Relaxed structures: Fm-3m SrO(100) on Ia-3 Lu2O3(100)

8 cells of SrO(100) on 1 of Lu2O3(100), with [010] along [001]; the film is strained by −0.6% and −0.6% in the plane and +0.5% along its normal. The learned potential PET-MAD placed the film on the substrate, for up to three pairs of terminations. DFT then relaxed up to 6 Å on each side of the interface, with the rest of the substrate held and the rest of the film rigid, and the same atoms of each slab alone.

The interface (64 Lu, 152 O and 56 Sr atoms), relaxed in r2SCAN+rVV10:
272
Lattice="10.2395 0 0 0 10.2395 0 0 0 53.76" pbc="T T F"
O 8.641 6.395 7.249
Lu 4.771 7.437 8.455
Lu 9.754 7.615 8.457
Lu 7.916 5.096 8.706
Lu 2.535 0.127 8.792
O 1.357 8.552 9.187
O 3.85 1.578 9.426
O 6.37 6.756 9.406
O 9.248 3.618 9.464
O 3.634 6.191 9.514
O 4.071 9.027 9.55
O 8.786 9.011 9.54
O 6.956 0.855 9.678
O 6.459 3.995 9.894
O 1.242 1.13 9.986
O 9.104 6.34 10.021
Lu 7.758 2.461 10.639
Lu 5.287 0.431 10.68
Lu 5.215 5.334 10.868
Lu 2.547 7.615 10.854
Lu 7.63 7.798 10.894
Lu 10.178 9.929 10.859
Lu 2.668 2.428 10.951
Lu 10.121 4.731 11.005
O 9.194 1.216 11.944
O 4.031 3.875 11.912
O 1.131 6.339 11.86
O 6.14 9.032 11.907
O 3.576 1.097 12.243
O 1.256 3.55 12.238
O 6.685 6.244 12.227
O 1.57 9.105 12.167
O 6.373 1.624 12.314
O 8.688 4.011 12.288
O 3.877 6.683 12.33
O 8.98 8.693 12.379
Lu 7.64 0.053 13.109
Lu 2.584 5.116 13.12
Lu 4.822 2.536 13.46
Lu 9.899 2.548 13.468
Lu 0.331 7.689 13.452
Lu 5.445 7.681 13.451
Lu 7.667 5.125 13.807
Lu 2.564 10.225 13.787
O 1.23 1.562 14.593
O 6.349 3.558 14.593
O 9.01 6.682 14.593
O 3.89 8.678 14.593
O 8.678 1.11 14.713
O 3.558 4.01 14.713
O 1.562 6.229 14.713
O 6.682 9.13 14.713
O 4.01 1.23 15.045
O 9.13 3.89 15.045
O 6.229 6.349 15.045
O 1.11 9.01 15.045
Lu 0 0.339 16.043
Lu 2.56 2.56 16.043
Lu 7.68 2.56 16.043
Lu 5.12 4.78 16.043
Lu 0 5.459 16.043
Lu 2.56 7.68 16.043
Lu 7.68 7.68 16.043
Lu 5.12 9.9 16.043
O 6.229 1.23 17.041
O 1.11 3.89 17.041
O 4.01 6.349 17.041
O 9.13 9.01 17.041
O 1.562 1.11 17.373
O 6.682 4.01 17.373
O 8.678 6.229 17.373
O 3.558 9.13 17.373
O 9.01 1.562 17.493
O 3.89 3.558 17.493
O 1.23 6.682 17.493
O 6.349 8.678 17.493
Lu 7.68 0 18.263
Lu 2.56 5.12 18.263
Lu 0.339 2.56 18.603
Lu 5.459 2.56 18.603
Lu 4.78 7.68 18.603
Lu 9.9 7.68 18.603
Lu 2.56 0 18.942
Lu 7.68 5.12 18.942
O 3.89 1.562 19.712
O 9.01 3.558 19.712
O 6.349 6.682 19.712
O 1.23 8.678 19.712
O 6.682 1.11 19.833
O 1.562 4.01 19.833
O 3.558 6.229 19.833
O 8.678 9.13 19.833
O 1.11 1.23 20.165
O 6.229 3.89 20.165
O 9.13 6.349 20.165
O 4.01 9.01 20.165
Lu 5.12 0.339 21.163
Lu 2.56 2.56 21.163
Lu 7.68 2.56 21.163
Lu 0 4.78 21.163
Lu 5.12 5.459 21.163
Lu 2.56 7.68 21.163
Lu 7.68 7.68 21.163
Lu 0 9.9 21.163
O 9.13 1.23 22.161
O 4.01 3.89 22.161
O 1.11 6.349 22.161
O 6.229 9.01 22.161
O 3.558 1.11 22.493
O 8.678 4.01 22.493
O 6.682 6.229 22.493
O 1.562 9.13 22.493
O 6.349 1.562 22.613
O 1.23 3.558 22.613
O 3.89 6.682 22.613
O 9.01 8.678 22.613
Lu 7.67 0.018 23.38
Lu 2.572 5.11 23.373
Lu 4.779 2.549 23.72
Lu 9.903 2.567 23.721
Lu 0.344 7.692 23.727
Lu 5.43 7.695 23.727
Lu 7.696 5.154 24.074
Lu 2.585 10.202 24.058
O 1.238 1.519 24.779
O 6.355 3.596 24.788
O 3.559 3.971 24.931
O 1.577 6.245 24.903
O 3.882 8.654 24.88
O 8.655 1.143 24.962
O 9.022 6.703 24.99
O 6.652 9.167 24.97
O 1.087 9.02 25.248
O 4.063 1.181 25.269
O 9.119 3.921 25.286
O 6.256 6.386 25.265
Lu 0.013 0.321 26.244
Lu 2.579 2.457 26.242
Lu 7.682 2.635 26.241
Lu 5.102 4.842 26.218
Lu 0.178 5.475 26.215
Lu 7.608 7.844 26.234
Lu 2.503 7.725 26.406
Lu 4.989 9.837 26.433
O 1.19 3.851 27.045
O 3.932 6.295 27.159
O 9.059 9.093 27.216
O 6.199 1.207 27.434
O 1.458 1.116 27.616
O 6.66 4.089 27.574
O 3.88 3.409 27.706
O 1.171 6.593 27.721
O 3.426 9.153 27.664
O 8.892 1.75 27.794
O 6.374 8.644 27.788
Lu 2.596 5.063 28.39
Lu 7.745 10.238 28.368
Lu 0.417 2.544 28.674
Lu 5.552 2.766 28.654
Sr 4.545 7.653 29.173
O 1.414 4.019 29.753
Sr 1.423 9.762 29.838
O 3.762 5.448 30.134
O 7.865 0.074 30.426
O 0.407 1.705 30.61
O 5.756 2.664 30.761
O 3.3 0.305 31.026
Sr 8.371 2.539 31.033
Sr 2.972 2.649 30.987
Sr 0.524 5.693 31.008
Sr 8.313 7.889 30.967
O 8.4 5.143 31.118
Sr 5.933 5.272 31.1
O 5.928 7.762 31.145
O 0.432 8.024 31.128
Sr 5.586 10.235 31.175
Sr 3.075 0.024 33.479
Sr 0.629 2.586 33.537
O 8.296 2.613 33.486
O 3.155 2.741 33.466
O 0.676 5.203 33.493
O 8.306 7.809 33.547
Sr 0.69 7.927 33.522
O 5.773 0.141 33.577
Sr 8.383 0.068 33.598
Sr 5.706 2.655 33.586
O 5.737 5.182 33.557
Sr 3.174 5.329 33.594
Sr 8.364 5.253 33.587
Sr 5.692 7.785 33.584
O 0.604 0.16 33.793
O 3.195 7.774 33.758
Sr 0.628 0.114 36.152
O 3.188 0.114 36.152
Sr 5.748 0.114 36.152
O 8.308 0.114 36.152
O 0.628 2.674 36.152
Sr 3.188 2.674 36.152
O 5.748 2.674 36.152
Sr 8.308 2.674 36.152
Sr 0.628 5.234 36.152
O 3.188 5.234 36.152
Sr 5.748 5.234 36.152
O 8.308 5.234 36.152
O 0.628 7.794 36.152
Sr 3.188 7.794 36.152
O 5.748 7.794 36.152
Sr 8.308 7.794 36.152
O 0.628 0.114 38.74
Sr 3.188 0.114 38.74
O 5.748 0.114 38.74
Sr 8.308 0.114 38.74
Sr 0.628 2.674 38.74
O 3.188 2.674 38.74
Sr 5.748 2.674 38.74
O 8.308 2.674 38.74
O 0.628 5.234 38.74
Sr 3.188 5.234 38.74
O 5.748 5.234 38.74
Sr 8.308 5.234 38.74
Sr 0.628 7.794 38.74
O 3.188 7.794 38.74
Sr 5.748 7.794 38.74
O 8.308 7.794 38.74
Sr 0.628 0.114 41.328
O 3.188 0.114 41.328
Sr 5.748 0.114 41.328
O 8.308 0.114 41.328
O 0.628 2.674 41.328
Sr 3.188 2.674 41.328
O 5.748 2.674 41.328
Sr 8.308 2.674 41.328
Sr 0.628 5.234 41.328
O 3.188 5.234 41.328
Sr 5.748 5.234 41.328
O 8.308 5.234 41.328
O 0.628 7.794 41.328
Sr 3.188 7.794 41.328
O 5.748 7.794 41.328
Sr 8.308 7.794 41.328
O 0.626 0.113 43.913
Sr 3.189 0.114 43.916
O 5.746 0.113 43.913
Sr 8.308 0.114 43.916
Sr 0.629 2.674 43.916
O 3.186 2.672 43.913
Sr 5.748 2.674 43.916
O 8.306 2.672 43.913
O 0.626 5.232 43.913
Sr 3.189 5.234 43.916
O 5.746 5.232 43.913
Sr 8.308 5.234 43.916
Sr 0.629 7.794 43.916
O 3.186 7.792 43.913
Sr 5.748 7.794 43.916
O 8.306 7.792 43.913
O 3.187 0.107 46.402
O 8.306 0.107 46.402
O 0.627 2.667 46.402
O 5.747 2.667 46.402
O 3.187 5.226 46.402
O 8.306 5.226 46.402
O 0.627 7.786 46.402
O 5.747 7.786 46.402
Sr 0.627 0.111 46.475
Sr 5.747 0.111 46.475
Sr 3.187 2.671 46.475
Sr 8.307 2.671 46.475
Sr 0.627 5.231 46.475
Sr 5.747 5.231 46.475
Sr 3.187 7.791 46.475
Sr 8.307 7.791 46.475

The strained slab of Fm-3m SrO(100) alone (56 O and 56 Sr atoms), relaxed in r2SCAN+rVV10:
112
Lattice="10.2395 0 0 0 10.2395 0 0 0 28.8" pbc="T T F"
Sr 0.633 0.11 6.682
O 3.193 0.108 6.741
Sr 5.753 0.11 6.682
O 8.312 0.108 6.741
O 0.633 2.668 6.741
Sr 3.193 2.67 6.682
O 5.753 2.668 6.741
Sr 8.312 2.67 6.682
Sr 0.633 5.23 6.682
O 3.193 5.228 6.741
Sr 5.753 5.23 6.682
O 8.312 5.228 6.741
O 0.633 7.788 6.741
Sr 3.193 7.789 6.682
O 5.753 7.788 6.741
Sr 8.312 7.789 6.682
O 0.633 0.11 9.209
Sr 3.193 0.111 9.235
O 5.753 0.11 9.209
Sr 8.313 0.111 9.235
Sr 0.633 2.67 9.235
O 3.193 2.67 9.209
Sr 5.753 2.67 9.235
O 8.312 2.67 9.209
O 0.633 5.23 9.209
Sr 3.193 5.23 9.235
O 5.753 5.23 9.209
Sr 8.313 5.23 9.235
Sr 0.633 7.79 9.235
O 3.193 7.79 9.209
Sr 5.753 7.79 9.235
O 8.312 7.79 9.209
Sr 0.634 0.112 11.812
O 3.193 0.112 11.812
Sr 5.753 0.112 11.812
O 8.313 0.112 11.812
O 0.634 2.671 11.812
Sr 3.193 2.671 11.812
O 5.753 2.671 11.812
Sr 8.313 2.671 11.812
Sr 0.634 5.231 11.812
O 3.193 5.231 11.812
Sr 5.753 5.231 11.812
O 8.313 5.231 11.812
O 0.634 7.791 11.812
Sr 3.193 7.791 11.812
O 5.753 7.791 11.812
Sr 8.313 7.791 11.812
O 0.634 0.112 14.4
Sr 3.193 0.112 14.4
O 5.753 0.112 14.4
Sr 8.313 0.112 14.4
Sr 0.634 2.671 14.4
O 3.193 2.671 14.4
Sr 5.753 2.671 14.4
O 8.313 2.671 14.4
O 0.634 5.231 14.4
Sr 3.193 5.231 14.4
O 5.753 5.231 14.4
Sr 8.313 5.231 14.4
Sr 0.634 7.791 14.4
O 3.193 7.791 14.4
Sr 5.753 7.791 14.4
O 8.313 7.791 14.4
Sr 0.634 0.112 16.988
O 3.193 0.112 16.988
Sr 5.753 0.112 16.988
O 8.313 0.112 16.988
O 0.634 2.671 16.988
Sr 3.193 2.671 16.988
O 5.753 2.671 16.988
Sr 8.313 2.671 16.988
Sr 0.634 5.231 16.988
O 3.193 5.231 16.988
Sr 5.753 5.231 16.988
O 8.313 5.231 16.988
O 0.634 7.791 16.988
Sr 3.193 7.791 16.988
O 5.753 7.791 16.988
Sr 8.313 7.791 16.988
O 0.632 0.11 19.574
Sr 3.194 0.112 19.576
O 5.752 0.11 19.574
Sr 8.314 0.112 19.576
Sr 0.634 2.672 19.576
O 3.192 2.67 19.574
Sr 5.754 2.672 19.576
O 8.311 2.67 19.574
O 0.632 5.23 19.574
Sr 3.194 5.231 19.576
O 5.752 5.23 19.574
Sr 8.314 5.231 19.576
Sr 0.634 7.791 19.576
O 3.192 7.79 19.574
Sr 5.754 7.791 19.576
O 8.311 7.79 19.574
Sr 0.632 0.109 22.135
O 3.192 0.104 22.063
Sr 5.752 0.109 22.135
O 8.312 0.104 22.063
O 0.632 2.664 22.063
Sr 3.192 2.669 22.135
O 5.752 2.664 22.063
Sr 8.312 2.669 22.135
Sr 0.632 5.229 22.135
O 3.192 5.224 22.063
Sr 5.752 5.229 22.135
O 8.312 5.224 22.063
O 0.632 7.784 22.063
Sr 3.192 7.788 22.135
O 5.752 7.784 22.063
Sr 8.312 7.788 22.135

The interface (64 Lu, 152 O and 56 Sr atoms), relaxed in r2SCAN+rVV10:
272
Lattice="10.2395 0 0 0 10.2395 0 0 0 53.76" pbc="T T F"
O 6.517 3.846 7.031
O 8.832 6.405 7.028
Lu 7.676 5.127 8.171
Lu 5.659 2.553 8.264
Lu 9.704 7.688 8.267
Lu 2.559 0.004 8.657
O 3.798 1.747 9.052
O 1.325 8.504 9.052
O 6.686 1.093 9.34
O 9.054 3.707 9.324
O 6.299 6.54 9.321
O 8.674 9.147 9.338
O 1.27 1.055 9.831
O 3.849 9.192 9.832
O 6.228 3.75 9.87
O 9.127 6.491 9.868
Lu 7.818 2.479 10.563
Lu 7.538 7.766 10.561
Lu 5.226 0.359 10.672
Lu 10.132 9.886 10.672
Lu 2.593 2.447 10.758
Lu 9.99 4.841 10.789
Lu 5.369 5.402 10.789
Lu 2.527 7.798 10.758
O 3.978 3.891 11.709
O 1.143 6.353 11.708
O 9.189 1.201 11.754
O 6.17 9.043 11.755
O 3.575 1.12 12.037
O 1.203 3.571 12.005
O 3.92 6.671 12.004
O 1.545 9.122 12.037
O 8.62 3.979 12.119
O 6.742 6.266 12.117
O 6.389 1.565 12.184
O 8.974 8.679 12.184
Lu 2.561 5.123 12.896
Lu 7.679 0.001 12.966
Lu 4.814 2.562 13.275
Lu 9.9 2.554 13.284
Lu 0.304 7.681 13.276
Lu 5.458 7.688 13.282
Lu 2.559 0 13.63
Lu 7.678 5.121 13.67
O 1.23 1.562 14.418
O 6.349 3.558 14.418
O 9.01 6.682 14.418
O 3.89 8.678 14.418
O 8.678 1.11 14.538
O 3.558 4.01 14.538
O 1.562 6.229 14.538
O 6.682 9.13 14.538
O 4.01 1.23 14.871
O 9.13 3.89 14.871
O 6.229 6.349 14.871
O 1.11 9.01 14.871
Lu 0 0.339 15.868
Lu 2.56 2.56 15.868
Lu 7.68 2.56 15.868
Lu 5.12 4.78 15.868
Lu 0 5.459 15.868
Lu 2.56 7.68 15.868
Lu 7.68 7.68 15.868
Lu 5.12 9.9 15.868
O 6.229 1.23 16.866
O 1.11 3.89 16.866
O 4.01 6.349 16.866
O 9.13 9.01 16.866
O 1.562 1.11 17.199
O 6.682 4.01 17.199
O 8.678 6.229 17.199
O 3.558 9.13 17.199
O 9.01 1.562 17.319
O 3.89 3.558 17.319
O 1.23 6.682 17.319
O 6.349 8.678 17.319
Lu 7.68 0 18.089
Lu 2.56 5.12 18.089
Lu 0.339 2.56 18.428
Lu 5.459 2.56 18.428
Lu 4.78 7.68 18.428
Lu 9.9 7.68 18.428
Lu 2.56 0 18.768
Lu 7.68 5.12 18.768
O 3.89 1.562 19.538
O 9.01 3.558 19.538
O 6.349 6.682 19.538
O 1.23 8.678 19.538
O 6.682 1.11 19.658
O 1.562 4.01 19.658
O 3.558 6.229 19.658
O 8.678 9.13 19.658
O 1.11 1.23 19.99
O 6.229 3.89 19.99
O 9.13 6.349 19.99
O 4.01 9.01 19.99
Lu 5.12 0.339 20.988
Lu 2.56 2.56 20.988
Lu 7.68 2.56 20.988
Lu 0 4.78 20.988
Lu 5.12 5.459 20.988
Lu 2.56 7.68 20.988
Lu 7.68 7.68 20.988
Lu 0 9.9 20.988
O 9.13 1.23 21.986
O 4.01 3.89 21.986
O 1.11 6.349 21.986
O 6.229 9.01 21.986
O 3.558 1.11 22.318
O 8.678 4.01 22.318
O 6.682 6.229 22.318
O 1.562 9.13 22.318
O 6.349 1.562 22.439
O 1.23 3.558 22.439
O 3.89 6.682 22.439
O 9.01 8.678 22.439
Lu 7.679 0 23.177
Lu 2.56 5.12 23.157
Lu 4.757 2.533 23.552
Lu 9.927 2.556 23.569
Lu 0.363 7.706 23.552
Lu 5.433 7.683 23.569
Lu 2.56 -0.001 23.892
Lu 7.68 5.119 23.938
O 1.253 1.551 24.672
O 3.484 3.953 24.696
O 1.636 6.285 24.697
O 3.867 8.687 24.673
O 8.691 1.086 24.771
O 6.307 3.572 24.778
O 9.052 6.665 24.777
O 6.668 9.153 24.771
O 4.048 1.183 25.09
O 9.058 3.866 25.125
O 6.301 6.372 25.125
O 1.072 9.055 25.09
Lu 4.893 4.83 25.949
Lu 0.226 5.408 25.949
Lu 7.652 2.367 26.02
Lu 7.707 7.871 26.019
Lu 0.06 0.357 26.175
Lu 2.648 2.446 26.236
Lu 2.472 7.792 26.237
Lu 5.06 9.881 26.176
O 1.124 3.786 26.882
O 3.995 6.452 26.882
O 6.345 1.062 27.057
O 9.015 9.175 27.057
O 3.986 3.652 27.401
O 1.134 6.586 27.402
O 1.474 1.15 27.555
O 3.647 9.088 27.555
O 8.887 1.758 27.652
O 6.473 8.479 27.652
Lu 2.56 5.119 28.167
Lu 7.68 10.238 28.288
Lu 0.38 2.56 28.608
Lu 4.741 7.677 28.608
O 1.462 4.036 29.522
O 3.66 6.199 29.522
O 7.682 10.237 30.427
O 10.094 2.286 30.809
O 5.27 7.948 30.808
Sr 4.992 0.123 31.118
Sr 7.624 2.619 31.091
Sr 7.74 7.615 31.09
Sr 0.133 10.111 31.117
Sr 2.595 2.679 31.216
Sr 0.119 5.134 31.181
Sr 5.005 5.1 31.179
O 7.682 5.117 31.229
Sr 2.529 7.555 31.218
O 5.125 2.596 31.34
O -0.001 7.638 31.34
O 2.562 10.236 31.363
O 2.563 5.116 31.738
O 7.704 2.511 33.678
Sr 7.682 5.117 33.734
O 7.66 7.723 33.678
O 5.174 10.237 33.712
O 10.19 10.237 33.712
Sr 0.006 2.544 33.757
O 2.529 2.525 33.832
Sr 5.112 2.586 33.783
O 10.195 5.067 33.822
O 5.169 5.168 33.822
Sr 0.013 7.649 33.784
O 2.596 7.71 33.833
Sr 5.119 7.69 33.758
Sr 2.562 10.237 33.785
Sr 7.682 10.237 33.81
Sr 2.562 5.117 33.955
O 0.003 2.558 36.373
Sr 2.563 2.558 36.373
O 5.123 2.558 36.373
Sr 7.683 2.558 36.373
Sr 0.003 5.118 36.373
O 2.563 5.118 36.373
Sr 5.123 5.118 36.373
O 7.683 5.118 36.373
O 0.003 7.678 36.373
Sr 2.563 7.678 36.373
O 5.123 7.678 36.373
Sr 7.683 7.678 36.373
Sr 0.003 10.238 36.373
O 2.563 10.238 36.373
Sr 5.123 10.238 36.373
O 7.683 10.238 36.373
Sr 0.003 2.558 38.962
O 2.563 2.558 38.962
Sr 5.123 2.558 38.962
O 7.683 2.558 38.962
O 0.003 5.118 38.962
Sr 2.563 5.118 38.962
O 5.123 5.118 38.962
Sr 7.683 5.118 38.962
Sr 0.003 7.678 38.962
O 2.563 7.678 38.962
Sr 5.123 7.678 38.962
O 7.683 7.678 38.962
O 0.003 10.238 38.962
Sr 2.563 10.238 38.962
O 5.123 10.238 38.962
Sr 7.683 10.238 38.962
O 0.003 2.558 41.55
Sr 2.563 2.558 41.55
O 5.123 2.558 41.55
Sr 7.683 2.558 41.55
Sr 0.003 5.118 41.55
O 2.563 5.118 41.55
Sr 5.123 5.118 41.55
O 7.683 5.118 41.55
O 0.003 7.678 41.55
Sr 2.563 7.678 41.55
O 5.123 7.678 41.55
Sr 7.683 7.678 41.55
Sr 0.003 10.238 41.55
O 2.563 10.238 41.55
Sr 5.123 10.238 41.55
O 7.683 10.238 41.55
Sr 0.003 2.558 44.138
O 2.561 2.557 44.135
Sr 5.123 2.558 44.138
O 7.681 2.557 44.135
O 0.001 5.117 44.135
Sr 2.563 5.118 44.138
O 5.121 5.117 44.135
Sr 7.683 5.118 44.138
Sr 0.003 7.678 44.138
O 2.561 7.676 44.135
Sr 5.123 7.678 44.138
O 7.681 7.676 44.135
O 0.001 10.236 44.135
Sr 2.563 10.238 44.138
O 5.121 10.236 44.135
Sr 7.683 10.238 44.138
O 0.002 2.551 46.624
O 5.121 2.551 46.624
O 2.561 5.111 46.624
O 7.681 5.111 46.624
O 0.002 7.671 46.624
O 5.121 7.671 46.624
O 2.561 10.23 46.624
O 7.681 10.23 46.624
Sr 2.562 2.556 46.697
Sr 7.681 2.556 46.697
Sr 0.002 5.115 46.697
Sr 5.122 5.115 46.697
Sr 2.562 7.675 46.697
Sr 7.681 7.675 46.697
Sr 0.002 10.235 46.697
Sr 5.122 10.235 46.697
